Relaxed surfaces of UBOs3 (Pm-3m)

Miller indices refer to the conventional cell with roughly a = 4.2 Å. A slab's termination, or an adsorbate's site, needn't be the most stable one. Unless it was free, the lattice is the bulk crystal's, which may come from another functional.

A (100) slab (3 B, 9 Os and 3 U atoms, net moment 0.6 μB), relaxed in PBEsol with the first 5 atoms held:
15
Lattice="4.1617 0 0 0 4.1617 0 0 0 25.8243" pbc="T T F"
U 0 0 11.872
Os 2.081 2.081 11.872
Os 2.081 0 13.953
Os 0 2.081 13.953
B 2.081 2.081 13.953
U 0 0 7.7
Os 2.081 2.081 7.79
Os 2.081 0 9.818
Os 0 2.081 9.818
B 2.081 2.081 9.773
Os 2.081 2.081 16.007
U 0 0 16.105
Os 2.081 0 17.919
Os 0 2.081 17.919
B 2.081 2.081 18.418

A (111) slab (10 B, 30 Os and 10 U atoms, net moment 3.8 μB), relaxed in PBEsol:
50
Lattice="5.8856 0 0 0 10.1941 0 0 0 27.4339" pbc="T T F"
B 0 10.163 7.719
U 0 3.429 8.921
U 2.943 8.469 8.926
Os 1.368 0.792 9.039
Os 4.517 0.792 9.039
Os 0 8.592 9.046
Os 2.943 3.588 9.085
Os 1.625 5.875 9.091
Os 4.26 5.875 9.091
B 2.943 1.755 9.97
B 0 6.737 9.964
U 0 0 11.297
Os 2.943 0.047 11.317
Os 1.498 2.536 11.35
Os 4.388 2.536 11.35
U 2.943 5.097 11.342
Os 0 5.122 11.37
Os 1.43 7.62 11.35
Os 4.456 7.62 11.35
B 0 3.397 12.505
B 2.943 8.496 12.463
Os 0 1.699 13.717
U 2.943 1.699 13.717
Os 1.475 4.244 13.734
Os 4.41 4.244 13.734
U 0 6.796 13.717
Os 2.943 6.796 13.717
Os 1.475 9.349 13.7
Os 4.41 9.349 13.7
B 0 0.001 14.929
B 2.943 5.096 14.971
Os 1.498 0.862 16.084
Os 4.388 0.862 16.084
U 0 3.398 16.137
Os 2.943 3.351 16.117
Os 1.43 5.972 16.084
Os 4.456 5.972 16.084
Os 0 8.47 16.064
U 2.943 8.495 16.092
B 2.943 1.643 17.464
B 0 6.855 17.47
Os 1.625 7.717 18.343
Os 4.26 7.717 18.343
Os 2.943 10.005 18.348
Os 1.368 2.606 18.395
Os 4.517 2.606 18.395
Os 0 5 18.388
U 2.943 5.123 18.508
U 0 10.163 18.513
B 0 3.429 19.715

A (110) slab (8 B, 24 Os and 8 U atoms), relaxed in PBEsol:
40
Lattice="5.8856 0 0 0 8.3235 0 0 0 27.1911" pbc="T T F"
Os 1.227 6.243 8.034
Os 4.659 6.243 8.034
B 2.943 2.081 8.876
B 2.943 6.243 9.108
U 0 0.008 9.211
U 0 4.154 9.211
Os 2.943 0.049 9.393
Os 2.943 4.112 9.393
Os 1.479 2.081 10.598
Os 4.406 2.081 10.598
Os 1.48 6.243 10.721
Os 4.406 6.243 10.721
B 0 2.081 12.045
U 2.943 0.014 12.1
U 2.943 4.148 12.1
Os 0 0.003 12.183
Os 0 4.159 12.183
B 0 6.243 12.166
Os 1.444 2.081 13.571
Os 4.441 2.081 13.571
Os 1.499 6.243 13.621
Os 4.387 6.243 13.621
B 2.943 2.081 15.025
Os 2.943 4.164 15.008
Os 2.943 8.321 15.008
U 0 4.175 15.091
B 2.943 6.243 15.146
U 0 8.31 15.091
Os 1.463 2.081 16.47
Os 4.423 2.081 16.47
Os 1.463 6.243 16.593
Os 4.422 6.243 16.593
Os 0 4.211 17.798
Os 0 8.274 17.798
U 2.943 4.17 17.98
U 2.943 8.315 17.98
B 0 2.081 18.083
B 0 6.243 18.315
Os 1.716 2.081 19.157
Os 4.17 2.081 19.157

A (310) slab (16 B, 48 Os and 16 U atoms), relaxed in PBEsol:
80
Lattice="8.3235 0 0 0 13.1605 0 0 0 25.9484" pbc="T T F"
Os 2.081 10.218 7.848
Os 2.081 4.495 8.046
B 2.081 2.419 8.092
B 6.243 2.718 8.265
U 0.177 8.779 8.546
U 3.985 8.779 8.546
Os 4.173 2.527 8.653
Os 8.313 2.527 8.653
Os 2.081 6.776 9.056
Os 6.243 0.74 9.225
Os 6.243 7.33 9.152
B 2.081 11.812 9.203
B 6.243 11.789 9.239
Os 2.081 0.708 9.269
U 4.275 5.12 9.538
U 8.211 5.12 9.538
Os 0.007 11.815 9.821
Os 4.155 11.815 9.821
Os 6.243 9.959 10.29
Os 2.081 3.288 10.406
Os 6.243 3.296 10.384
Os 2.081 10.044 10.511
B 2.081 7.972 10.753
U 0.004 1.276 11.003
U 4.158 1.276 11.003
Os 0.01 7.812 11.121
Os 4.152 7.812 11.121
B 6.243 7.98 11.062
Os 6.243 5.925 11.644
Os 6.243 12.474 11.634
Os 2.081 5.985 11.693
Os 2.081 12.482 11.688
Os 0.004 3.944 12.328
Os 4.158 3.944 12.328
B 2.081 4.001 12.332
B 6.243 3.962 12.349
U 4.206 10.575 12.267
U 8.28 10.575 12.267
Os 2.081 8.575 12.892
Os 2.081 1.984 12.971
Os 6.243 1.964 12.978
Os 6.243 8.534 13.056
Os 4.165 0.004 13.62
Os 8.32 0.004 13.62
B 2.081 13.147 13.599
B 6.243 13.108 13.616
U 0.044 6.534 13.681
U 4.118 6.534 13.681
Os 2.081 4.634 14.314
Os 6.243 4.626 14.261
Os 6.243 11.124 14.255
Os 2.081 11.184 14.304
Os 4.172 9.296 14.828
Os 8.313 9.296 14.828
U 4.166 2.672 14.945
U 8.32 2.672 14.945
B 2.081 9.129 14.887
B 6.243 9.137 15.196
Os 6.243 7.064 15.437
Os 6.243 0.66 15.542
Os 2.081 0.652 15.565
Os 2.081 7.15 15.658
Os 4.169 5.294 16.127
Os 8.316 5.294 16.127
U 0.113 11.988 16.411
U 4.049 11.988 16.411
Os 2.081 3.208 16.723
Os 6.243 3.24 16.679
B 2.081 5.32 16.71
B 6.243 5.297 16.746
Os 2.081 9.779 16.796
Os 6.243 10.332 16.893
Os 0.011 1.421 17.295
Os 4.151 1.421 17.295
U 4.339 8.33 17.403
U 8.147 8.33 17.403
B 2.081 1.23 17.683
B 6.243 1.529 17.857
Os 6.243 12.614 17.902
Os 6.243 6.89 18.101

A (211) slab (14 B, 42 Os and 14 U atoms, net moment 0.5 μB), relaxed in PBEsol with the first 30 atoms held:
70
Lattice="9.3059 0 0 1.8612 9.1179 0 0 0 26.4636" pbc="T T F"
Os 2.792 0.38 11.108
Os 0.931 2.659 11.108
Os 8.375 4.939 11.108
Os 6.514 7.218 11.108
B 0.931 0.76 11.958
Os 5.584 0.76 11.958
U 3.722 3.039 11.958
Os 1.861 5.319 11.958
B 6.514 5.319 11.958
U 9.306 7.598 11.958
Os 8.375 1.14 12.807
Os 6.514 3.419 12.807
Os 4.653 5.699 12.807
Os 2.792 7.978 12.807
Os 1.861 1.52 13.657
B 6.514 1.52 13.657
U 9.306 3.799 13.657
B 2.792 6.079 13.657
Os 7.445 6.079 13.657
U 5.584 8.358 13.657
Os 4.653 1.9 14.506
Os 2.792 4.179 14.506
Os 10.236 6.459 14.506
Os 8.375 8.738 14.506
U 0 0 15.356
B 2.792 2.279 15.356
Os 7.445 2.279 15.356
U 5.584 4.559 15.356
Os 3.722 6.838 15.356
B 8.375 6.838 15.356
Os 8.462 1.221 8.038
Os 6.611 3.484 8.039
Os 4.74 5.78 8.038
Os 2.889 8.043 8.039
B 4.499 3.673 8.219
B 10.082 8.232 8.219
U 1.795 1.466 8.545
U 7.379 6.025 8.545
Os 9.16 3.689 8.681
Os 5.438 8.248 8.681
Os 4.602 1.99 9.526
Os 2.87 4.111 9.525
Os 10.186 6.549 9.526
Os 8.454 8.67 9.525
B 4.676 0.018 10.137
B 0.953 4.577 10.137
U 7.429 2.265 10.274
Os 5.553 4.536 10.311
U 3.706 6.824 10.274
Os 11.136 9.095 10.311
Os 2.844 0.294 16.108
Os 0.856 2.678 16.149
Os 8.428 4.853 16.108
Os 6.44 7.237 16.149
U 5.623 0.835 17.022
U 1.901 5.394 17.022
Os 3.778 3.056 17.089
Os 9.362 7.615 17.089
Os 8.396 1.139 17.675
Os 6.61 3.386 17.722
Os 4.673 5.698 17.675
Os 2.888 7.945 17.722
B 8.887 3.357 17.909
B 5.164 7.916 17.909
U 1.931 1.114 18.524
U 7.515 5.672 18.524
B 4.861 3.898 18.701
B 10.444 8.457 18.701
Os 1.56 3.434 18.769
Os 7.144 7.993 18.769

A (100) slab (12 B, 36 Os and 12 U atoms), relaxed in PBEsol:
60
Lattice="5.8856 0 0 0 11.7711 0 0 0 27.9052" pbc="T T F"
Os 2.943 1.219 7.453
Os 0 1.724 7.453
U 2.943 3.374 8.129
U 0 11.34 8.129
B 0 3.033 9.182
B 2.943 11.681 9.182
B 2.943 5.931 9.454
B 0 8.783 9.454
Os 1.471 1.471 9.898
Os 4.414 1.471 9.898
Os 1.428 4.479 9.976
Os 4.458 4.479 9.976
Os 1.471 7.357 10.025
Os 4.414 7.357 10.025
Os 1.515 10.235 9.976
Os 4.37 10.235 9.976
Os 2.943 0.053 11.837
Os 0 2.89 11.837
U 2.943 2.951 11.85
U 0 5.944 11.906
Os 2.943 5.874 11.924
Os 0 8.84 11.924
U 2.943 8.77 11.906
U 0 11.763 11.85
Os 1.471 1.471 13.915
Os 4.414 1.471 13.915
B 0 2.95 13.892
B 2.943 11.764 13.892
Os 1.471 4.414 13.953
Os 4.414 4.414 13.953
B 2.943 5.879 14.013
Os 1.471 7.357 13.99
Os 4.414 7.357 13.99
B 0 8.835 14.013
Os 1.471 10.3 13.953
Os 4.414 10.3 13.953
U 0 0.058 15.999
U 2.943 2.885 15.999
Os 0 2.955 15.981
Os 2.943 11.759 15.981
U 0 5.877 16.055
Os 2.943 5.938 16.068
Os 0 8.776 16.068
U 2.943 8.837 16.055
Os 1.471 1.471 17.88
Os 4.414 1.471 17.88
Os 1.515 4.35 17.929
Os 4.37 4.35 17.929
Os 1.428 10.364 17.929
Os 4.458 10.364 17.929
Os 1.471 7.357 18.007
Os 4.414 7.357 18.007
B 2.943 0.046 18.451
B 0 2.897 18.451
B 2.943 5.795 18.723
B 0 8.918 18.723
U 0 5.454 19.776
U 2.943 9.26 19.776
Os 2.943 7.105 20.452
Os 0 7.609 20.452
